Relaxed crystal structures

Sr4V4O11 (C2/m), relaxed in r2SCAN:
{"group": "C2/m", "cell": {"a": 9.715, "b": 5.51, "c": 9.889, "beta": 110.11}, "sites": [["Sr", "2a", 0, 0, 0], ["Sr", "4i", 0.7611, 0, 0.288], ["Sr", "2d", 0, 0.5, 0.5], ["V", "4i", 0.3821, 0, 0.1564], ["V", "4i", 0.1235, 0, 0.3747], ["O", "4i", 0.331, 0, 0.9724], ["O", "4i", 0.243, 0, 0.2344], ["O", "8j", 0.4968, 0.2508, 0.2412], ["O", "2c", 0, 0, 0.5], ["O", "4f", 0.25, 0.25, 0.5]]}

Sr4V4O11 (C2), relaxed in r2SCAN:
{"group": "C2", "cell": {"a": 9.605, "b": 5.558, "c": 9.754, "beta": 109.18}, "sites": [["Sr", "2a", 0, 0, 0], ["Sr", "2b", 0, 0.5548, 0.5], ["Sr", "4c", 0.2391, 0.5098, 0.2177], ["V", "4c", 0.1168, 0.0157, 0.3472], ["V", "4c", 0.1264, 0.5098, 0.8752], ["O", "2a", 0, 0.5135, 0], ["O", "4c", 0.005, 0.7797, 0.754], ["O", "4c", 0.0075, 0.2768, 0.2852], ["O", "4c", 0.1833, 0.902, 0.5227], ["O", "4c", 0.2371, 0.2493, 0.9916], ["O", "4c", 0.2491, 0.0113, 0.2521]]}
